Relaxed structures from a DFT study of these cases:
- Ru in place of one Co atom 0.1 Å below the Co/Si-terminated CoSi(100) surface
- Ru in place of one Co atom 0.9 Å below the Co/Si-terminated CoSi(100) surface
- Ru in place of one Co atom 3.0 Å below the Co/Si-terminated CoSi(100) surface
- Ru in place of one Co atom 4.3 Å below the Co/Si-terminated CoSi(100) surface

They can include metastable forms, forms that only their symmetry keeps from distorting, and reference structures, such as a clean host or a free molecule. Many lattices were held, and may come from another functional. Learned potentials proposed many of the starting structures, and made any amorphous part.

A slab (39 Co, 1 Ru and 40 Si atoms), relaxed in rev-vdW-DF2 with the first 24 atoms held:
80
Lattice="8.833 0 0 0 8.833 0 0 0 23.3" pbc="T T F"
Co 3.776 1.568 5.5
Co 8.193 1.568 5.5
Co 3.776 5.985 5.5
Co 8.193 5.985 5.5
Si 2.903 3.722 5.555
Si 7.319 3.722 5.555
Si 2.903 8.139 5.555
Si 7.319 8.139 5.555
Si 1.514 1.514 6.374
Si 5.93 1.514 6.374
Co 0.64 3.776 6.428
Co 5.056 3.776 6.428
Si 1.514 5.93 6.374
Si 5.93 5.93 6.374
Co 0.64 8.193 6.428
Co 5.056 8.193 6.428
Co 2.848 2.848 7.708
Co 7.265 2.848 7.708
Co 2.848 7.265 7.708
Co 7.265 7.265 7.708
Si 3.722 0.695 7.763
Si 8.139 0.695 7.763
Si 3.722 5.111 7.763
Si 8.139 5.111 7.763
Co 1.576 0.633 8.632
Co 5.992 0.633 8.631
Si 0.688 2.894 8.568
Si 5.104 2.893 8.566
Co 1.576 5.046 8.634
Co 5.993 5.047 8.632
Si 0.689 7.309 8.565
Si 5.103 7.309 8.565
Co 3.776 1.555 9.922
Co 8.194 1.555 9.921
Co 3.775 5.969 9.922
Co 8.196 5.97 9.919
Si 2.902 3.708 9.977
Si 7.324 3.709 9.976
Si 2.901 8.125 9.972
Si 7.32 8.126 9.967
Si 1.512 1.506 10.789
Si 5.932 1.506 10.783
Co 0.644 3.756 10.844
Co 5.061 3.758 10.831
Si 1.513 5.916 10.793
Si 5.929 5.918 10.781
Co 0.641 8.176 10.826
Co 5.058 8.176 10.827
Co 2.84 2.842 12.133
Co 7.268 2.841 12.135
Co 2.837 7.257 12.123
Co 7.248 7.256 12.113
Si 3.723 0.673 12.186
Si 8.145 0.674 12.183
Si 3.723 5.095 12.189
Si 8.145 5.096 12.185
Co 1.576 0.648 13.012
Co 5.991 0.644 12.998
Si 5.117 2.893 12.995
Co 1.571 5.076 13.034
Co 5.993 5.066 13.007
Si 0.686 7.318 12.994
Si 5.104 7.314 12.996
Si 0.704 2.901 13.052
Co 8.13 1.527 14.302
Co 3.736 1.559 14.304
Co 3.739 5.987 14.311
Co 8.123 6.008 14.295
Si 2.945 3.733 14.469
Si 7.32 3.723 14.49
Si 2.887 8.156 14.545
Si 7.297 8.15 14.527
Co 5.121 3.784 15.121
Co 0.66 8.203 15.105
Co 5.089 8.209 15.108
Si 1.489 1.516 15.195
Si 5.894 1.579 15.157
Si 5.897 6.013 15.159
Si 1.483 6.07 15.183
Ru 0.711 3.793 15.324

A slab (39 Co, 1 Ru and 40 Si atoms), relaxed in rev-vdW-DF2 with the first 24 atoms held:
80
Lattice="8.833 0 0 0 8.833 0 0 0 23.3" pbc="T T F"
Co 3.776 1.568 5.5
Co 8.193 1.568 5.5
Co 3.776 5.985 5.5
Co 8.193 5.985 5.5
Si 2.903 3.722 5.555
Si 7.319 3.722 5.555
Si 2.903 8.139 5.555
Si 7.319 8.139 5.555
Si 1.514 1.514 6.374
Si 5.93 1.514 6.374
Co 0.64 3.776 6.428
Co 5.056 3.776 6.428
Si 1.514 5.93 6.374
Si 5.93 5.93 6.374
Co 0.64 8.193 6.428
Co 5.056 8.193 6.428
Co 2.848 2.848 7.708
Co 7.265 2.848 7.708
Co 2.848 7.265 7.708
Co 7.265 7.265 7.708
Si 3.722 0.695 7.763
Si 8.139 0.695 7.763
Si 3.722 5.111 7.763
Si 8.139 5.111 7.763
Co 1.576 0.632 8.633
Co 5.994 0.632 8.634
Si 0.687 2.893 8.566
Si 5.105 2.892 8.567
Co 1.576 5.048 8.631
Co 5.993 5.047 8.632
Si 0.687 7.309 8.565
Si 5.104 7.31 8.566
Co 3.78 1.553 9.922
Co 8.193 1.555 9.921
Co 3.778 5.969 9.919
Co 8.194 5.971 9.92
Si 2.905 3.709 9.971
Si 7.321 3.708 9.974
Si 2.903 8.123 9.971
Si 7.321 8.127 9.974
Si 1.511 1.501 10.788
Si 5.929 1.503 10.794
Co 0.644 3.761 10.834
Co 5.06 3.761 10.83
Si 1.514 5.919 10.784
Si 5.928 5.923 10.784
Co 0.642 8.176 10.832
Co 5.057 8.177 10.833
Co 2.819 2.846 12.116
Co 7.264 2.839 12.128
Co 2.837 7.251 12.122
Co 7.255 7.256 12.122
Si 3.713 0.668 12.181
Si 8.146 0.678 12.195
Si 3.72 5.088 12.191
Si 8.144 5.093 12.187
Co 1.56 0.64 13.017
Co 6.01 0.641 13.024
Si 0.697 2.902 13.02
Si 5.133 2.925 12.999
Co 1.568 5.069 13.017
Co 5.995 5.077 13.011
Si 0.692 7.315 13.001
Si 5.109 7.317 13.005
Co 8.145 1.57 14.328
Co 3.731 5.981 14.307
Co 8.146 5.989 14.299
Ru 3.729 1.579 14.391
Si 7.311 3.749 14.524
Si 7.313 8.147 14.535
Si 2.876 3.81 14.598
Si 2.883 8.098 14.562
Co 0.65 3.813 15.135
Co 5.132 3.833 15.133
Co 0.665 8.204 15.122
Co 5.121 8.171 15.133
Si 1.416 1.604 15.216
Si 5.967 1.587 15.214
Si 1.462 6.005 15.182
Si 5.905 6.01 15.173

A slab (39 Co, 1 Ru and 40 Si atoms), relaxed in rev-vdW-DF2 with the first 24 atoms held:
80
Lattice="8.833 0 0 0 8.833 0 0 0 23.3" pbc="T T F"
Co 3.776 1.568 5.5
Co 8.193 1.568 5.5
Co 3.776 5.985 5.5
Co 8.193 5.985 5.5
Si 2.903 3.722 5.555
Si 7.319 3.722 5.555
Si 2.903 8.139 5.555
Si 7.319 8.139 5.555
Si 1.514 1.514 6.374
Si 5.93 1.514 6.374
Co 0.64 3.776 6.428
Co 5.056 3.776 6.428
Si 1.514 5.93 6.374
Si 5.93 5.93 6.374
Co 0.64 8.193 6.428
Co 5.056 8.193 6.428
Co 2.848 2.848 7.708
Co 7.265 2.848 7.708
Co 2.848 7.265 7.708
Co 7.265 7.265 7.708
Si 3.722 0.695 7.763
Si 8.139 0.695 7.763
Si 3.722 5.111 7.763
Si 8.139 5.111 7.763
Co 1.578 0.632 8.632
Co 5.991 0.638 8.63
Si 0.69 2.894 8.565
Si 5.104 2.89 8.567
Co 1.579 5.042 8.637
Co 5.989 5.042 8.627
Si 0.693 7.308 8.564
Si 5.102 7.312 8.571
Co 3.778 1.553 9.923
Co 8.204 1.563 9.92
Co 3.767 5.964 9.925
Co 8.222 5.955 9.908
Si 7.346 8.145 9.936
Si 2.903 3.705 9.983
Si 7.326 3.711 9.982
Si 2.899 8.12 9.98
Si 1.523 1.506 10.793
Si 5.937 1.503 10.794
Co 5.056 3.744 10.838
Co 0.654 3.751 10.846
Si 1.515 5.913 10.806
Si 5.894 5.878 10.767
Co 0.667 8.189 10.825
Co 5.037 8.201 10.831
Co 2.847 2.835 12.141
Co 7.265 2.836 12.139
Co 2.845 7.245 12.144
Ru 7.242 7.235 12.141
Si 3.722 0.677 12.209
Si 8.164 0.71 12.211
Si 8.168 5.034 12.247
Si 3.733 5.082 12.217
Co 1.586 0.651 13.04
Si 0.707 2.887 13.031
Si 5.11 2.888 13.02
Si 0.732 7.304 13.038
Si 5.047 7.34 13.049
Co 5.974 0.67 13.051
Co 5.985 5.035 13.073
Co 1.589 5.052 13.05
Co 3.73 1.567 14.341
Co 8.15 1.564 14.346
Co 3.724 5.974 14.352
Co 8.156 5.956 14.378
Si 2.902 3.729 14.565
Si 7.315 3.721 14.582
Si 2.895 8.156 14.573
Si 7.304 8.154 14.61
Co 0.689 3.786 15.146
Co 5.096 3.786 15.146
Co 0.683 8.202 15.143
Si 1.479 1.587 15.197
Si 5.892 1.59 15.202
Si 1.481 6.001 15.21
Si 5.89 6.012 15.198
Co 5.085 8.214 15.165

A slab (39 Co, 1 Ru and 40 Si atoms), relaxed in rev-vdW-DF2 with the first 24 atoms held:
80
Lattice="8.833 0 0 0 8.833 0 0 0 23.3" pbc="T T F"
Co 3.776 1.568 5.5
Co 8.193 1.568 5.5
Co 3.776 5.985 5.5
Co 8.193 5.985 5.5
Si 2.903 3.722 5.555
Si 7.319 3.722 5.555
Si 2.903 8.139 5.555
Si 7.319 8.139 5.555
Si 1.514 1.514 6.374
Si 5.93 1.514 6.374
Co 0.64 3.776 6.428
Co 5.056 3.776 6.428
Si 1.514 5.93 6.374
Si 5.93 5.93 6.374
Co 0.64 8.193 6.428
Co 5.056 8.193 6.428
Co 2.848 2.848 7.708
Co 7.265 2.848 7.708
Co 2.848 7.265 7.708
Co 7.265 7.265 7.708
Si 3.722 0.695 7.763
Si 8.139 0.695 7.763
Si 3.722 5.111 7.763
Si 8.139 5.111 7.763
Si 5.101 7.297 8.545
Co 1.571 0.635 8.628
Co 6.005 0.652 8.62
Si 0.693 2.897 8.569
Si 5.105 2.902 8.57
Co 1.574 5.048 8.635
Co 5.996 5.044 8.636
Si 0.683 7.305 8.563
Co 3.761 1.586 9.907
Co 8.206 1.567 9.924
Co 3.757 5.946 9.922
Co 8.2 5.968 9.931
Si 2.9 3.717 9.994
Si 7.33 3.716 9.982
Si 2.846 8.1 9.966
Si 7.352 8.129 9.975
Si 1.518 1.512 10.8
Si 5.954 1.561 10.777
Si 1.506 5.918 10.804
Si 5.948 5.886 10.808
Co 0.642 8.185 10.845
Co 0.643 3.764 10.851
Co 5.064 3.762 10.86
Ru 5.037 8.196 10.877
Si 8.142 0.68 12.211
Co 7.267 2.847 12.15
Co 2.836 2.854 12.158
Si 3.731 5.092 12.224
Si 8.149 5.088 12.223
Co 2.812 7.229 12.167
Co 7.281 7.241 12.174
Si 3.684 0.716 12.267
Si 0.69 2.902 13.029
Si 5.114 2.894 13.037
Si 0.684 7.322 13.032
Co 1.554 0.661 13.051
Co 6.016 0.664 13.071
Co 1.575 5.069 13.052
Co 6.001 5.059 13.061
Si 5.138 7.29 13.089
Co 8.139 1.575 14.344
Co 8.143 5.984 14.346
Co 3.721 1.574 14.37
Co 3.725 5.977 14.356
Si 2.892 3.741 14.57
Si 7.308 3.738 14.576
Si 2.893 8.155 14.563
Si 7.309 8.156 14.584
Co 0.675 3.796 15.144
Co 0.678 8.212 15.149
Si 1.463 1.596 15.208
Si 5.886 1.595 15.22
Co 5.091 3.788 15.154
Si 1.469 6.013 15.203
Si 5.889 5.997 15.231
Co 5.092 8.207 15.168
